Relaxed structures from a DFT study of the ligand transfer F* + TiCl4 → Cl* + TiFCl3, which hands Cl to a top Zr atom (originally bonded to 6 F) on β-ZrF4(100)

They can include metastable forms and reference structures, such as a clean host or a free molecule. Learned potentials proposed many of the starting structures, and made any amorphous part.

A slab (Cl4F128TiZr32), relaxed in r2SCAN+rVV10 with the first 54 atoms held:
165
Lattice="12.5928 0 0 3.1541 12.1914 0 0 0 32.5" pbc="T T F"
F 8.293 0.229 6.013
F 3.203 1.425 6
F 3.574 6.325 6.014
F 11.076 7.521 6
F 10.513 4.226 6.604
F 6.764 6.041 6.618
F 5.794 10.322 6.604
F 14.638 12.137 6.618
F 1.495 4.386 6.896
F 9.369 10.482 6.896
F 5.878 0.895 7.079
F 13.751 6.991 7.079
F 4.005 3.724 7.285
F 11.879 9.819 7.285
Zr 4.113 1.719 7.613
Zr 2.83 5.574 7.57
Zr 11.987 7.815 7.613
Zr 10.704 11.67 7.57
F 10.845 2.102 8.087
F 6.126 8.197 8.088
F 8.74 5.354 8.188
F 4.021 11.45 8.188
F 11.486 5.972 8.32
F 6.767 12.068 8.32
F 4.787 5.819 8.4
F 12.66 11.915 8.4
Zr 11.532 0.152 8.48
Zr 10.416 4.125 8.471
Zr 6.812 6.248 8.48
Zr 5.697 10.221 8.471
F 7.436 0.999 9.049
F 2.662 2.151 9
F 2.717 7.094 9.049
F 10.536 8.247 9.001
F 0.376 1.393 9.327
F 5.309 2.244 9.284
F 8.855 3.015 9.265
F 12.305 3.808 9.312
F 6.688 4.335 9.289
F 8.249 7.488 9.327
F 13.182 8.34 9.285
F 4.135 9.111 9.265
F 7.586 9.904 9.312
F 14.561 10.431 9.289
F 2.225 4.56 9.396
F 10.1 10.656 9.396
F 10.72 0.757 10.428
Zr 7.088 2.545 10.386
Zr 1.327 2.974 10.4
F 10.132 5.055 10.414
F 6.001 6.853 10.428
Zr 2.369 8.641 10.386
Zr 9.201 9.069 10.4
F 5.413 11.15 10.414
F 6.208 0.951 11.431
F 14.068 7.047 11.429
F 9.712 7.286 11.449
F 1.833 1.192 11.457
F 8.639 1.641 11.486
F 3.089 3.353 11.494
F 8.032 4.052 11.459
F 13.393 4.642 11.544
F 3.915 7.733 11.501
F 10.963 9.442 11.493
F 13.491 9.568 11.549
F 3.308 10.144 11.474
F 8.664 10.739 11.539
F 12.283 2.456 11.564
F 5.623 3.481 11.553
F 7.573 8.546 11.567
Zr 9.382 5.391 12.343
Zr 4.663 11.481 12.349
F 12.211 0.088 12.371
Zr 10.606 1.464 12.361
F 10.291 3.486 12.382
F 7.489 6.186 12.36
Zr 5.887 7.557 12.37
F 5.58 9.574 12.355
F 12.961 11.783 12.744
F 5.083 5.687 12.767
F 11.386 5.681 12.791
F 6.662 11.776 12.789
F 4.601 1.787 13.133
F 10.566 11.282 13.126
Zr 8.685 12.088 13.144
Zr 4.297 3.812 13.174
F 2.686 5.181 13.161
Zr 13.402 5.996 13.154
F 12.461 7.884 13.165
Zr 12.177 9.917 13.175
F 2.191 7.404 13.905
F 1.479 0.641 13.981
F 6.91 1.266 13.954
F 9.297 1.786 13.969
F 2.645 2.826 14.032
F 13.074 4.047 14.029
F 8.616 4.336 14.015
F 9.372 6.754 13.968
F 4.614 7.9 14.016
F 10.516 8.959 14.026
F 14.095 9.756 14.043
F 8.356 10.163 14.044
F 3.982 10.387 14.049
F 11.793 1.861 14.076
F 6.226 3.647 14.062
F 7.103 7.953 14.07
F 4.882 0.227 15.078
Zr 0.954 2.318 15.129
Zr 7.825 2.718 15.114
F 4.163 4.545 15.116
F 12.813 6.29 15.112
Zr 8.854 8.42 15.127
Zr 3.083 8.811 15.129
F 12.032 10.694 15.121
F 9.585 3.192 16.09
F 3.413 6.925 16.111
F 8.259 0.931 16.203
F 2.603 1.448 16.22
F 6.089 2.223 16.213
F 10.524 7.583 16.172
F 12.773 0.715 16.265
F 1.862 3.878 16.253
F 8.139 6.813 16.284
F 13.958 8.324 16.254
F 9.721 9.992 16.284
F 15.243 10.469 16.286
F 12.15 3.089 16.446
F 4.725 9.012 16.417
F 7.372 9.129 16.407
F 7.379 4.26 16.5
Zr 4.508 1.138 17.019
Zr 3.309 5.096 17.043
F 11.417 5.379 17.101
Zr 12.37 7.215 17.063
Zr 11.209 11.22 17.075
F 6.859 11.421 17.051
F 5.355 5.659 17.167
F 4.109 3.174 17.328
F 13.25 11.715 17.324
F 6.228 0.003 17.427
F 11.96 9.284 17.356
F 14.061 6.036 17.484
F 4.599 11.258 17.788
Zr 10.656 3.563 17.928
Zr 7.263 5.76 17.885
Zr 6.057 9.734 17.949
Zr 15.213 11.841 17.89
F 9.196 5.241 18.222
F 11.38 1.55 18.258
F 6.651 7.66 18.35
F 9.079 2.718 18.616
F 14.784 10.043 18.778
F 4.212 1.064 18.872
F 3.472 5.094 18.91
F 12.082 7.198 18.915
F 11.26 11.258 18.948
F 4.62 9.258 19.287
F 7.301 10.1 19.309
F 11.65 4.005 19.465
F 6.79 5.026 19.542
Cl 3.4 12.136 20.225
Cl 2.506 7.441 20.374
Ti 2.949 9.558 20.63
Cl 13.701 10.157 21.636
Cl 4.396 9.596 22.263

A slab (Cl4F128TiZr32), relaxed in r2SCAN+rVV10 with the first 54 atoms held:
165
Lattice="12.5928 0 0 3.1541 12.1914 0 0 0 32.5" pbc="T T F"
F 8.293 0.229 6.013
F 3.203 1.425 6
F 3.574 6.325 6.014
F 11.076 7.521 6
F 10.513 4.226 6.604
F 6.764 6.041 6.618
F 5.794 10.322 6.604
F 14.638 12.137 6.618
F 1.495 4.386 6.896
F 9.369 10.482 6.896
F 5.878 0.895 7.079
F 13.751 6.991 7.079
F 4.005 3.724 7.285
F 11.879 9.819 7.285
Zr 4.113 1.719 7.613
Zr 2.83 5.574 7.57
Zr 11.987 7.815 7.613
Zr 10.704 11.67 7.57
F 10.845 2.102 8.087
F 6.126 8.197 8.088
F 8.74 5.354 8.188
F 4.021 11.45 8.188
F 11.486 5.972 8.32
F 6.767 12.068 8.32
F 4.787 5.819 8.4
F 12.66 11.915 8.4
Zr 11.532 0.152 8.48
Zr 10.416 4.125 8.471
Zr 6.812 6.248 8.48
Zr 5.697 10.221 8.471
F 7.436 0.999 9.049
F 2.662 2.151 9
F 2.717 7.094 9.049
F 10.536 8.247 9.001
F 0.376 1.393 9.327
F 5.309 2.244 9.284
F 8.855 3.015 9.265
F 12.305 3.808 9.312
F 6.688 4.335 9.289
F 8.249 7.488 9.327
F 13.182 8.34 9.285
F 4.135 9.111 9.265
F 7.586 9.904 9.312
F 14.561 10.431 9.289
F 2.225 4.56 9.396
F 10.1 10.656 9.396
F 10.72 0.757 10.428
Zr 7.088 2.545 10.386
Zr 1.327 2.974 10.4
F 10.132 5.055 10.414
F 6.001 6.853 10.428
Zr 2.369 8.641 10.386
Zr 9.201 9.069 10.4
F 5.413 11.15 10.414
F 6.206 0.951 11.429
F 14.07 7.048 11.431
F 9.713 7.287 11.449
F 1.831 1.191 11.457
F 8.638 1.641 11.487
F 3.09 3.35 11.492
F 8.032 4.052 11.459
F 13.392 4.642 11.542
F 3.915 7.733 11.501
F 10.962 9.444 11.494
F 13.49 9.569 11.547
F 3.308 10.144 11.474
F 8.665 10.74 11.538
F 12.283 2.456 11.564
F 5.625 3.48 11.556
F 7.573 8.547 11.568
Zr 9.381 5.391 12.342
Zr 4.663 11.48 12.35
F 12.21 0.087 12.373
Zr 10.606 1.464 12.361
F 10.291 3.487 12.384
F 7.49 6.187 12.358
Zr 5.887 7.557 12.369
F 5.58 9.574 12.355
F 12.96 11.783 12.745
F 5.084 5.688 12.766
F 11.385 5.682 12.79
F 6.662 11.776 12.79
F 4.599 1.788 13.136
F 10.565 11.281 13.134
Zr 8.685 12.089 13.143
Zr 4.296 3.813 13.174
F 2.686 5.181 13.15
Zr 13.401 5.995 13.155
F 12.463 7.884 13.163
Zr 12.178 9.916 13.175
F 6.912 1.273 13.946
F 2.19 7.394 13.918
F 1.479 0.643 13.98
F 9.299 1.786 13.97
F 2.644 2.829 14.032
F 13.075 4.051 14.031
F 8.612 4.335 14.014
F 9.371 6.752 13.969
F 4.611 7.9 14.016
F 10.518 8.956 14.027
F 14.101 9.752 14.039
F 8.355 10.159 14.04
F 3.985 10.389 14.049
F 11.795 1.863 14.076
F 6.219 3.651 14.069
F 7.1 7.951 14.07
F 4.891 0.222 15.079
Zr 0.954 2.318 15.129
Zr 7.824 2.718 15.114
F 4.154 4.557 15.113
F 12.803 6.294 15.111
Zr 8.853 8.42 15.125
Zr 3.084 8.812 15.131
F 12.038 10.688 15.122
F 9.583 3.19 16.091
F 3.419 6.935 16.13
F 8.259 0.927 16.198
F 2.606 1.446 16.214
F 6.093 2.218 16.213
F 10.517 7.585 16.178
F 12.776 0.716 16.268
F 1.86 3.876 16.256
F 8.133 6.812 16.281
F 13.955 8.327 16.254
F 9.722 9.997 16.277
F 15.245 10.471 16.284
F 12.148 3.089 16.443
F 4.731 9.022 16.415
F 7.376 9.132 16.409
F 7.377 4.258 16.504
Zr 4.509 1.137 17.018
Zr 3.305 5.095 17.045
F 11.416 5.379 17.1
Zr 12.367 7.217 17.062
Zr 11.208 11.22 17.074
F 6.857 11.422 17.05
F 5.352 5.649 17.182
F 4.113 3.173 17.316
F 13.251 11.714 17.322
F 6.228 0.002 17.431
F 11.957 9.284 17.358
F 14.058 6.037 17.479
F 4.599 11.264 17.798
Zr 10.657 3.564 17.927
Zr 7.264 5.762 17.885
Zr 15.212 11.841 17.891
Zr 6.058 9.736 17.95
F 9.198 5.243 18.219
F 11.38 1.55 18.257
F 6.645 7.662 18.344
F 9.081 2.721 18.619
F 14.787 10.035 18.77
F 4.206 1.066 18.87
F 3.454 5.067 18.913
F 12.083 7.197 18.915
F 11.263 11.261 18.948
F 4.624 9.263 19.293
F 7.31 10.095 19.306
F 11.655 4.003 19.462
F 6.802 5.054 19.557
Cl 3.379 12.13 20.233
Cl 2.52 7.427 20.359
Ti 2.941 9.548 20.625
Cl 13.677 10.127 21.616
Cl 4.373 9.594 22.271

A slab (Cl4F128TiZr32), relaxed in r2SCAN+rVV10 with the first 54 atoms held:
165
Lattice="12.5928 0 0 3.1541 12.1914 0 0 0 32.5" pbc="T T F"
F 8.293 0.229 6.013
F 3.203 1.425 6
F 3.574 6.325 6.014
F 11.076 7.521 6
F 10.513 4.226 6.604
F 6.764 6.041 6.618
F 5.794 10.322 6.604
F 14.638 12.137 6.618
F 1.495 4.386 6.896
F 9.369 10.482 6.896
F 5.878 0.895 7.079
F 13.751 6.991 7.079
F 4.005 3.724 7.285
F 11.879 9.819 7.285
Zr 4.113 1.719 7.613
Zr 2.83 5.574 7.57
Zr 11.987 7.815 7.613
Zr 10.704 11.67 7.57
F 10.845 2.102 8.087
F 6.126 8.197 8.088
F 8.74 5.354 8.188
F 4.021 11.45 8.188
F 11.486 5.972 8.32
F 6.767 12.068 8.32
F 4.787 5.819 8.4
F 12.66 11.915 8.4
Zr 11.532 0.152 8.48
Zr 10.416 4.125 8.471
Zr 6.812 6.248 8.48
Zr 5.697 10.221 8.471
F 7.436 0.999 9.049
F 2.662 2.151 9
F 2.717 7.094 9.049
F 10.536 8.247 9.001
F 0.376 1.393 9.327
F 5.309 2.244 9.284
F 8.855 3.015 9.265
F 12.305 3.808 9.312
F 6.688 4.335 9.289
F 8.249 7.488 9.327
F 13.182 8.34 9.285
F 4.135 9.111 9.265
F 7.586 9.904 9.312
F 14.561 10.431 9.289
F 2.225 4.56 9.396
F 10.1 10.656 9.396
F 10.72 0.757 10.428
Zr 7.088 2.545 10.386
Zr 1.327 2.974 10.4
F 10.132 5.055 10.414
F 6.001 6.853 10.428
Zr 2.369 8.641 10.386
Zr 9.201 9.069 10.4
F 5.413 11.15 10.414
F 14.068 7.045 11.428
F 9.713 7.286 11.445
F 6.21 0.959 11.452
F 1.834 1.195 11.46
F 8.643 1.648 11.486
F 3.093 3.351 11.495
F 8.03 4.056 11.453
F 13.398 4.637 11.545
F 3.915 7.73 11.491
F 10.966 9.443 11.484
F 13.49 9.57 11.54
F 3.308 10.147 11.472
F 8.664 10.744 11.54
F 12.286 2.455 11.572
F 5.622 3.476 11.559
F 7.573 8.548 11.567
Zr 9.382 5.389 12.337
F 5.58 9.579 12.349
Zr 4.664 11.485 12.349
F 12.213 0.09 12.374
Zr 10.612 1.463 12.368
F 10.295 3.484 12.39
F 7.491 6.191 12.362
Zr 5.883 7.559 12.367
F 12.956 11.784 12.726
F 5.089 5.684 12.767
F 11.389 5.681 12.778
F 6.66 11.781 12.795
F 10.56 11.277 13.122
F 4.601 1.786 13.163
Zr 4.296 3.812 13.177
F 2.691 5.185 13.159
Zr 13.403 5.993 13.155
F 12.468 7.888 13.16
Zr 12.176 9.917 13.161
Zr 8.679 12.083 13.162
F 2.182 7.401 13.909
F 1.481 0.645 14.001
F 6.905 1.245 13.991
F 9.293 1.773 13.967
F 2.642 2.84 14.036
F 13.076 4.043 14.04
F 8.608 4.329 14.002
F 9.377 6.745 13.954
F 4.592 7.903 13.987
F 10.517 8.943 14.009
F 14.106 9.78 14.022
F 8.353 10.153 14.03
F 3.977 10.406 14.032
F 11.803 1.835 14.11
F 6.226 3.638 14.066
F 7.091 7.969 14.068
F 4.875 0.198 15.114
Zr 7.829 2.716 15.112
F 4.171 4.564 15.124
F 12.79 6.289 15.102
Zr 8.86 8.408 15.106
Zr 3.074 8.838 15.113
F 12.029 10.689 15.099
Zr 0.967 2.32 15.159
F 9.608 3.198 16.05
F 3.429 6.983 16.126
F 8.257 0.946 16.228
F 2.679 1.499 16.21
F 6.07 2.244 16.229
F 8.083 6.808 16.21
F 10.492 7.554 16.176
F 13.914 8.341 16.193
F 9.734 9.995 16.237
F 1.894 3.901 16.271
F 4.812 9.067 16.289
F 2.71 10.439 16.33
F 0.329 0.712 16.416
F 7.425 9.184 16.429
F 12.176 3.084 16.453
F 7.413 4.254 16.489
Zr 3.346 5.147 17.044
Zr 12.365 7.216 17.048
Zr 4.523 1.161 17.057
F 11.448 5.361 17.087
F 5.406 5.728 17.112
Zr 11.207 11.212 17.055
F 6.778 11.455 17.173
F 11.902 9.258 17.341
F 13.238 11.613 17.268
F 4.118 3.247 17.43
F 9.364 12.172 17.413
F 14.077 6.067 17.461
Zr 10.625 3.579 17.907
Zr 7.304 5.747 17.879
Zr 6.049 9.662 17.906
Zr 15.168 11.852 17.976
F 11.098 1.539 18.071
F 4.519 11.035 18.094
F 9.254 5.364 18.209
F 6.872 7.673 18.372
F 8.96 2.906 18.596
F 4.304 1.121 18.919
F 3.543 5.455 18.898
F 12.093 7.172 18.905
F 4.537 8.595 18.926
F 11.248 11.257 18.932
Cl 14.479 9.677 19.15
F 11.672 3.91 19.439
F 6.763 4.93 19.476
F 6.878 10.084 19.538
F 12.537 0.236 19.691
Ti 3.595 8.429 20.636
Cl 1.904 7.22 21.247
Cl 5.235 7.172 21.353
Cl 3.81 10.155 21.91

A slab (ClF127Zr32), relaxed in r2SCAN+rVV10 with the first 54 atoms held:
160
Lattice="12.5928 0 0 3.1541 12.1914 0 0 0 32.5" pbc="T T F"
F 8.293 0.229 6.013
F 3.203 1.425 6
F 3.574 6.325 6.014
F 11.076 7.521 6
F 10.513 4.226 6.604
F 6.764 6.041 6.618
F 5.794 10.322 6.604
F 14.638 12.137 6.618
F 1.495 4.386 6.896
F 9.369 10.482 6.896
F 5.878 0.895 7.079
F 13.751 6.991 7.079
F 4.005 3.724 7.285
F 11.879 9.819 7.285
Zr 4.113 1.719 7.613
Zr 2.83 5.574 7.57
Zr 11.987 7.815 7.613
Zr 10.704 11.67 7.57
F 10.845 2.102 8.087
F 6.126 8.197 8.088
F 8.74 5.354 8.188
F 4.021 11.45 8.188
F 11.486 5.972 8.32
F 6.767 12.068 8.32
F 4.787 5.819 8.4
F 12.66 11.915 8.4
Zr 11.532 0.152 8.48
Zr 10.416 4.125 8.471
Zr 6.812 6.248 8.48
Zr 5.697 10.221 8.471
F 7.436 0.999 9.049
F 2.662 2.151 9
F 2.717 7.094 9.049
F 10.536 8.247 9.001
F 0.376 1.393 9.327
F 5.309 2.244 9.284
F 8.855 3.015 9.265
F 12.305 3.808 9.312
F 6.688 4.335 9.289
F 8.249 7.488 9.327
F 13.182 8.34 9.285
F 4.135 9.111 9.265
F 7.586 9.904 9.312
F 14.561 10.431 9.289
F 2.225 4.56 9.396
F 10.1 10.656 9.396
F 10.72 0.757 10.428
Zr 7.088 2.545 10.386
Zr 1.327 2.974 10.4
F 10.132 5.055 10.414
F 6.001 6.853 10.428
Zr 2.369 8.641 10.386
Zr 9.201 9.069 10.4
F 5.413 11.15 10.414
F 6.204 0.954 11.437
F 1.831 1.192 11.449
F 14.085 7.048 11.439
F 9.705 7.288 11.447
F 8.639 1.644 11.491
F 3.09 3.34 11.499
F 8.029 4.055 11.461
F 13.39 4.642 11.541
F 3.922 7.742 11.492
F 10.962 9.436 11.501
F 3.311 10.152 11.459
F 8.67 10.74 11.536
F 12.281 2.46 11.565
F 5.622 3.475 11.557
F 7.562 8.556 11.565
F 13.497 9.573 11.555
Zr 9.382 5.391 12.343
Zr 4.662 11.486 12.344
F 12.212 0.097 12.366
Zr 10.607 1.465 12.366
F 10.29 3.487 12.386
F 7.493 6.194 12.365
Zr 5.888 7.561 12.368
F 5.572 9.584 12.39
F 5.088 5.687 12.748
F 12.962 11.783 12.746
F 11.387 5.682 12.774
F 6.669 11.78 12.775
F 2.688 5.175 13.132
F 12.48 7.883 13.146
F 10.561 11.269 13.131
F 4.606 1.789 13.162
Zr 4.301 3.818 13.177
Zr 13.4 5.988 13.156
Zr 12.177 9.914 13.176
Zr 8.684 12.084 13.153
F 6.914 1.266 13.949
F 1.505 0.657 13.967
F 9.305 1.793 13.984
F 13.081 4.045 14.039
F 8.62 4.34 14.022
F 9.383 6.76 13.963
F 2.189 7.355 13.962
F 4.582 7.885 13.983
F 8.368 10.129 14.025
F 3.896 10.429 14.02
F 11.807 1.859 14.083
F 2.664 2.843 14.057
F 6.224 3.661 14.067
F 7.085 7.952 14.084
F 10.555 8.938 14.071
F 14.092 9.745 14.07
F 4.879 0.174 15.091
Zr 0.972 2.308 15.138
Zr 7.817 2.726 15.117
F 4.165 4.622 15.109
F 12.735 6.287 15.093
Zr 8.849 8.407 15.137
Zr 3.1 8.817 15.122
F 12.043 10.733 15.102
F 9.577 3.199 16.127
F 4.859 9.285 16.129
F 0.23 0.661 16.243
F 8.215 0.958 16.205
F 2.607 1.472 16.229
F 6.042 2.201 16.182
F 8.107 6.756 16.233
F 3.504 7.041 16.208
F 10.474 7.573 16.246
F 13.93 8.297 16.202
F 1.87 3.898 16.26
F 9.746 10.007 16.252
F 12.153 3.033 16.476
F 7.351 4.222 16.516
F 7.44 9.129 16.473
F 15.23 10.332 16.5
Zr 4.491 1.117 17.039
Zr 12.365 7.219 17.045
Zr 11.214 11.24 17.043
Zr 3.335 5.135 17.051
F 11.446 5.363 17.136
F 6.729 11.452 17.115
F 5.39 5.712 17.203
F 13.27 11.831 17.174
F 4.106 3.206 17.337
F 11.982 9.311 17.327
F 14.077 6.058 17.429
F 9.362 12.162 17.432
Zr 7.301 5.732 17.906
Zr 15.169 11.819 17.911
Zr 10.712 3.523 17.952
Zr 5.997 9.624 17.95
F 9.214 5.121 18.234
F 4.5 11.233 18.207
F 11.675 1.539 18.448
F 6.952 7.647 18.445
F 9.234 2.519 18.626
F 4.518 8.63 18.635
F 4.279 1.121 18.901
F 3.454 5.207 18.919
F 12.168 7.234 18.909
F 11.334 11.314 18.911
F 11.622 4.046 19.514
F 6.788 4.904 19.508
F 6.905 10.17 19.506
Cl 14.507 10.725 19.85
